Relaxed structures from a DFT study of CH3CHCH adsorbed on Al-terminated RuAl(100)

They can include metastable forms and reference structures, such as a clean host or a free molecule. Learned potentials proposed many of the starting structures, and made any amorphous part.

A slab (Al48C3H5Ru36), relaxed in rev-vdW-DF2 with the first 48 atoms held:
92
Lattice="10.7907 0 0 -4.1503 9.9606 0 0 0 27.5" pbc="T T F"
Al 0 0 6
Al 4.15 0.83 6
Al 8.3 1.66 6
Al 1.66 2.49 6
Al 5.81 3.32 6
Al -0.83 4.15 6
Al 3.32 4.98 6
Al 7.471 5.81 6
Al 0.83 6.64 6
Al 4.98 7.471 6
Al -1.66 8.3 6
Al 2.49 9.131 6
Ru 2.075 0.415 7.496
Ru 6.225 1.245 7.496
Ru -0.415 2.075 7.496
Ru 3.735 2.905 7.496
Ru 7.886 3.735 7.496
Ru 1.245 4.565 7.496
Ru 5.395 5.395 7.496
Ru -1.245 6.225 7.496
Ru 2.905 7.056 7.496
Ru 7.055 7.886 7.496
Ru 0.415 8.716 7.496
Ru 4.565 9.546 7.496
Al 0 0 8.993
Al 4.15 0.83 8.993
Al 8.3 1.66 8.993
Al 1.66 2.49 8.993
Al 5.81 3.32 8.993
Al -0.83 4.15 8.993
Al 3.32 4.98 8.993
Al 7.471 5.81 8.993
Al 0.83 6.64 8.993
Al 4.98 7.471 8.993
Al -1.66 8.3 8.993
Al 2.49 9.131 8.993
Ru 2.075 0.415 10.489
Ru 6.225 1.245 10.489
Ru -0.415 2.075 10.489
Ru 3.735 2.905 10.489
Ru 7.886 3.735 10.489
Ru 1.245 4.565 10.489
Ru 5.395 5.395 10.489
Ru -1.245 6.225 10.489
Ru 2.905 7.056 10.489
Ru 7.055 7.886 10.489
Ru 0.415 8.716 10.489
Ru 4.565 9.546 10.489
Al 10.789 0.001 11.967
Al 4.155 0.833 11.971
Al 8.301 1.658 11.973
Al 1.667 2.494 11.973
Al 5.81 3.319 11.989
Al -0.837 4.147 11.973
Al 3.319 4.982 11.973
Al 7.469 5.807 11.97
Al 0.832 6.639 11.968
Al 4.98 7.461 11.973
Al -1.659 8.3 11.966
Al 2.49 9.142 11.974
Ru 2.075 0.413 13.522
Ru 6.223 1.272 13.545
Ru -0.407 2.074 13.531
Ru 3.757 2.91 13.53
Ru 7.864 3.728 13.528
Ru 1.239 4.566 13.535
Ru 5.4 5.371 13.535
Ru -1.245 6.227 13.526
Ru 2.901 7.062 13.532
Ru 7.058 7.887 13.522
Ru 0.413 8.714 13.524
Ru 4.569 9.539 13.53
Al 4.152 0.838 14.787
Al 8.299 1.665 14.793
Al 1.687 2.494 14.788
Al -0.857 4.144 14.788
Al 3.327 4.976 14.791
Al 7.467 5.803 14.787
Al 0.829 6.641 14.798
Al 4.987 7.444 14.786
Al -1.661 8.301 14.795
Al 2.485 9.156 14.788
Al -4.149 9.959 14.797
Al 5.805 3.332 15.081
C 5.791 3.4 17.072
H 5.92 5.491 17.343
H 5.731 2.451 17.639
C 5.868 4.503 17.838
C 5.891 4.563 19.337
H 6.812 5.047 19.703
H 5.052 5.164 19.727
H 5.83 3.558 19.778

A slab (Al48C3H5Ru36), relaxed in rev-vdW-DF2 with the first 48 atoms held:
92
Lattice="10.7907 0 0 -4.1503 9.9606 0 0 0 27.5" pbc="T T F"
Al 0 0 6
Al 4.15 0.83 6
Al 8.3 1.66 6
Al 1.66 2.49 6
Al 5.81 3.32 6
Al -0.83 4.15 6
Al 3.32 4.98 6
Al 7.471 5.81 6
Al 0.83 6.64 6
Al 4.98 7.471 6
Al -1.66 8.3 6
Al 2.49 9.131 6
Ru 2.075 0.415 7.496
Ru 6.225 1.245 7.496
Ru -0.415 2.075 7.496
Ru 3.735 2.905 7.496
Ru 7.886 3.735 7.496
Ru 1.245 4.565 7.496
Ru 5.395 5.395 7.496
Ru -1.245 6.225 7.496
Ru 2.905 7.056 7.496
Ru 7.055 7.886 7.496
Ru 0.415 8.716 7.496
Ru 4.565 9.546 7.496
Al 0 0 8.993
Al 4.15 0.83 8.993
Al 8.3 1.66 8.993
Al 1.66 2.49 8.993
Al 5.81 3.32 8.993
Al -0.83 4.15 8.993
Al 3.32 4.98 8.993
Al 7.471 5.81 8.993
Al 0.83 6.64 8.993
Al 4.98 7.471 8.993
Al -1.66 8.3 8.993
Al 2.49 9.131 8.993
Ru 2.075 0.415 10.489
Ru 6.225 1.245 10.489
Ru -0.415 2.075 10.489
Ru 3.735 2.905 10.489
Ru 7.886 3.735 10.489
Ru 1.245 4.565 10.489
Ru 5.395 5.395 10.489
Ru -1.245 6.225 10.489
Ru 2.905 7.056 10.489
Ru 7.055 7.886 10.489
Ru 0.415 8.716 10.489
Ru 4.565 9.546 10.489
Al 0.011 0.004 11.975
Al 4.149 0.83 11.989
Al 8.293 1.656 11.972
Al 1.659 2.489 11.973
Al 5.808 3.318 11.97
Al -0.828 4.149 11.967
Al 3.32 4.973 11.974
Al 7.47 5.811 11.966
Al 0.831 6.648 11.972
Al 4.978 7.471 11.968
Al -1.66 8.306 11.971
Al 2.493 9.13 11.972
Ru 2.103 0.423 13.547
Ru 6.203 1.239 13.533
Ru -0.422 2.076 13.53
Ru 3.737 2.882 13.53
Ru 7.886 3.738 13.523
Ru 1.241 4.572 13.531
Ru 5.396 5.396 13.526
Ru -1.247 6.224 13.523
Ru 2.908 7.05 13.535
Ru 7.056 7.883 13.525
Ru 0.412 8.737 13.526
Ru 4.573 9.544 13.532
Al 0.026 0.005 14.788
Al 8.275 1.656 14.785
Al 1.664 2.491 14.793
Al 5.805 3.314 14.786
Al -0.832 4.15 14.796
Al 3.325 4.953 14.788
Al 7.47 5.81 14.795
Al 0.823 6.668 14.788
Al 4.982 7.47 14.798
Al -1.652 8.305 14.788
Al 2.483 9.135 14.79
Al 4.167 0.831 15.081
C 4.261 0.816 17.071
H 6.224 1.551 17.329
H 3.381 0.465 17.644
C 5.307 1.193 17.83
C 5.384 1.188 19.329
H 6.218 0.56 19.686
H 5.574 2.202 19.721
H 4.452 0.815 19.776

A slab (Al48C3H5Ru36), relaxed in rev-vdW-DF2 with the first 48 atoms held:
92
Lattice="10.7907 0 0 -4.1503 9.9606 0 0 0 27.5" pbc="T T F"
Al 0 0 6
Al 4.15 0.83 6
Al 8.3 1.66 6
Al 1.66 2.49 6
Al 5.81 3.32 6
Al -0.83 4.15 6
Al 3.32 4.98 6
Al 7.471 5.81 6
Al 0.83 6.64 6
Al 4.98 7.471 6
Al -1.66 8.3 6
Al 2.49 9.131 6
Ru 2.075 0.415 7.496
Ru 6.225 1.245 7.496
Ru -0.415 2.075 7.496
Ru 3.735 2.905 7.496
Ru 7.886 3.735 7.496
Ru 1.245 4.565 7.496
Ru 5.395 5.395 7.496
Ru -1.245 6.225 7.496
Ru 2.905 7.056 7.496
Ru 7.055 7.886 7.496
Ru 0.415 8.716 7.496
Ru 4.565 9.546 7.496
Al 0 0 8.993
Al 4.15 0.83 8.993
Al 8.3 1.66 8.993
Al 1.66 2.49 8.993
Al 5.81 3.32 8.993
Al -0.83 4.15 8.993
Al 3.32 4.98 8.993
Al 7.471 5.81 8.993
Al 0.83 6.64 8.993
Al 4.98 7.471 8.993
Al -1.66 8.3 8.993
Al 2.49 9.131 8.993
Ru 2.075 0.415 10.489
Ru 6.225 1.245 10.489
Ru -0.415 2.075 10.489
Ru 3.735 2.905 10.489
Ru 7.886 3.735 10.489
Ru 1.245 4.565 10.489
Ru 5.395 5.395 10.489
Ru -1.245 6.225 10.489
Ru 2.905 7.056 10.489
Ru 7.055 7.886 10.489
Ru 0.415 8.716 10.489
Ru 4.565 9.546 10.489
Al 0.008 0.004 11.973
Al 4.151 0.829 11.989
Al 8.294 1.657 11.973
Al 1.658 2.492 11.972
Al 5.808 3.317 11.971
Al -0.83 4.149 11.968
Al 3.32 4.971 11.972
Al 7.471 5.81 11.966
Al 0.829 6.652 11.974
Al 4.979 7.471 11.967
Al -1.655 8.303 11.972
Al 2.49 9.128 11.973
Ru 2.097 0.421 13.527
Ru 6.204 1.237 13.529
Ru -0.422 2.076 13.535
Ru 3.737 2.881 13.534
Ru 7.885 3.736 13.528
Ru 1.24 4.573 13.53
Ru 5.397 5.395 13.525
Ru -1.247 6.225 13.525
Ru 2.909 7.048 13.53
Ru 7.056 7.883 13.524
Ru 0.412 8.744 13.547
Ru 4.574 9.544 13.53
Al 0.028 0.004 14.788
Al 8.273 1.653 14.788
Al 1.664 2.487 14.79
Al 5.804 3.309 14.788
Al -0.831 4.152 14.798
Al 3.325 4.954 14.785
Al 7.47 5.81 14.796
Al 0.825 6.666 14.788
Al 4.981 7.469 14.796
Al -1.658 8.31 14.789
Al 2.491 9.134 14.792
Al 4.147 0.846 15.082
C 4.126 0.925 17.073
H 3.671 2.971 17.338
H 0.178 9.959 17.643
C 3.88 2.007 17.835
C 3.853 2.065 19.334
H 2.871 2.406 19.703
H 4.594 2.786 19.72
H 4.066 1.081 19.776

A slab (Al48C3H5Ru36), relaxed in rev-vdW-DF2 with the first 48 atoms held:
92
Lattice="10.7907 0 0 -4.1503 9.9606 0 0 0 27.5" pbc="T T F"
Al 0 0 6
Al 4.15 0.83 6
Al 8.3 1.66 6
Al 1.66 2.49 6
Al 5.81 3.32 6
Al -0.83 4.15 6
Al 3.32 4.98 6
Al 7.471 5.81 6
Al 0.83 6.64 6
Al 4.98 7.471 6
Al -1.66 8.3 6
Al 2.49 9.131 6
Ru 2.075 0.415 7.496
Ru 6.225 1.245 7.496
Ru -0.415 2.075 7.496
Ru 3.735 2.905 7.496
Ru 7.886 3.735 7.496
Ru 1.245 4.565 7.496
Ru 5.395 5.395 7.496
Ru -1.245 6.225 7.496
Ru 2.905 7.056 7.496
Ru 7.055 7.886 7.496
Ru 0.415 8.716 7.496
Ru 4.565 9.546 7.496
Al 0 0 8.993
Al 4.15 0.83 8.993
Al 8.3 1.66 8.993
Al 1.66 2.49 8.993
Al 5.81 3.32 8.993
Al -0.83 4.15 8.993
Al 3.32 4.98 8.993
Al 7.471 5.81 8.993
Al 0.83 6.64 8.993
Al 4.98 7.471 8.993
Al -1.66 8.3 8.993
Al 2.49 9.131 8.993
Ru 2.075 0.415 10.489
Ru 6.225 1.245 10.489
Ru -0.415 2.075 10.489
Ru 3.735 2.905 10.489
Ru 7.886 3.735 10.489
Ru 1.245 4.565 10.489
Ru 5.395 5.395 10.489
Ru -1.245 6.225 10.489
Ru 2.905 7.056 10.489
Ru 7.055 7.886 10.489
Ru 0.415 8.716 10.489
Ru 4.565 9.546 10.489
Al 4.162 0.834 11.974
Al 8.299 1.66 11.989
Al 1.651 2.487 11.972
Al 5.808 3.319 11.973
Al -0.833 4.147 11.971
Al 3.32 4.98 11.967
Al 7.471 5.803 11.973
Al 0.829 6.64 11.967
Al 4.981 7.48 11.973
Al -1.661 8.3 11.968
Al 2.491 9.136 11.972
Al -4.148 9.959 11.972
Ru 2.085 0.413 13.528
Ru 6.252 1.254 13.546
Ru -0.438 2.066 13.534
Ru 3.727 2.906 13.529
Ru 7.886 3.713 13.529
Ru 1.243 4.567 13.526
Ru 5.39 5.404 13.528
Ru -1.244 6.224 13.528
Ru 2.903 7.056 13.525
Ru 7.059 7.879 13.534
Ru 0.416 8.714 13.525
Ru 4.563 9.569 13.528
Al 10.789 0.001 14.789
Al 4.175 0.835 14.788
Al 1.634 2.483 14.785
Al 5.812 3.324 14.79
Al -0.839 4.138 14.789
Al 3.319 4.981 14.796
Al 7.474 5.782 14.788
Al 0.83 6.64 14.796
Al 4.974 7.498 14.788
Al -1.658 8.3 14.797
Al 2.499 9.138 14.791
Al 8.314 1.666 15.082
C 8.385 1.696 17.072
H -0.311 1.68 17.344
H 7.435 1.711 17.639
C 9.491 1.687 17.839
C 9.551 1.686 19.338
H 10.078 0.793 19.715
H -0.681 2.558 19.718
H 8.543 1.702 19.777

A slab (Al48C3H5Ru36), relaxed in rev-vdW-DF2 with the first 48 atoms held:
92
Lattice="10.7907 0 0 -4.1503 9.9606 0 0 0 27.5" pbc="T T F"
Al 0 0 6
Al 4.15 0.83 6
Al 8.3 1.66 6
Al 1.66 2.49 6
Al 5.81 3.32 6
Al -0.83 4.15 6
Al 3.32 4.98 6
Al 7.471 5.81 6
Al 0.83 6.64 6
Al 4.98 7.471 6
Al -1.66 8.3 6
Al 2.49 9.131 6
Ru 2.075 0.415 7.496
Ru 6.225 1.245 7.496
Ru -0.415 2.075 7.496
Ru 3.735 2.905 7.496
Ru 7.886 3.735 7.496
Ru 1.245 4.565 7.496
Ru 5.395 5.395 7.496
Ru -1.245 6.225 7.496
Ru 2.905 7.056 7.496
Ru 7.055 7.886 7.496
Ru 0.415 8.716 7.496
Ru 4.565 9.546 7.496
Al 0 0 8.993
Al 4.15 0.83 8.993
Al 8.3 1.66 8.993
Al 1.66 2.49 8.993
Al 5.81 3.32 8.993
Al -0.83 4.15 8.993
Al 3.32 4.98 8.993
Al 7.471 5.81 8.993
Al 0.83 6.64 8.993
Al 4.98 7.471 8.993
Al -1.66 8.3 8.993
Al 2.49 9.131 8.993
Ru 2.075 0.415 10.489
Ru 6.225 1.245 10.489
Ru -0.415 2.075 10.489
Ru 3.735 2.905 10.489
Ru 7.886 3.735 10.489
Ru 1.245 4.565 10.489
Ru 5.395 5.395 10.489
Ru -1.245 6.225 10.489
Ru 2.905 7.056 10.489
Ru 7.055 7.886 10.489
Ru 0.415 8.716 10.489
Ru 4.565 9.546 10.489
Al 4.151 0.829 11.966
Al 8.3 1.671 11.975
Al 1.658 2.492 11.967
Al 5.815 3.323 11.971
Al -0.83 4.149 11.974
Al 3.327 4.984 11.972
Al 7.471 5.809 11.989
Al 0.823 6.637 11.974
Al 4.979 7.472 11.973
Al -1.661 8.297 11.97
Al 2.492 9.129 11.968
Al 6.64 9.952 11.972
Ru 2.077 0.416 13.522
Ru 6.223 1.244 13.524
Ru -0.411 2.068 13.53
Ru 3.735 2.903 13.522
Ru 7.883 3.763 13.546
Ru 1.253 4.564 13.531
Ru 5.416 5.4 13.528
Ru -1.267 6.218 13.53
Ru 2.899 7.056 13.535
Ru 7.06 7.862 13.533
Ru 0.415 8.717 13.526
Ru 4.561 9.552 13.533
Al 4.15 0.83 14.795
Al 8.295 1.686 14.788
Al 1.661 2.489 14.797
Al 5.812 3.328 14.787
Al -0.832 4.154 14.793
Al 3.348 4.984 14.788
Al 0.803 6.634 14.788
Al 4.988 7.466 14.791
Al -1.664 8.293 14.787
Al 2.489 9.132 14.798
Al 6.647 9.934 14.785
Al 7.464 5.823 15.081
C 7.419 5.895 17.071
H -3.245 7.986 17.342
H 7.342 4.947 17.637
C 7.477 7 17.837
C 7.456 7.062 19.336
H -2.418 7.534 19.729
H 6.614 7.676 19.699
H 7.369 6.059 19.776
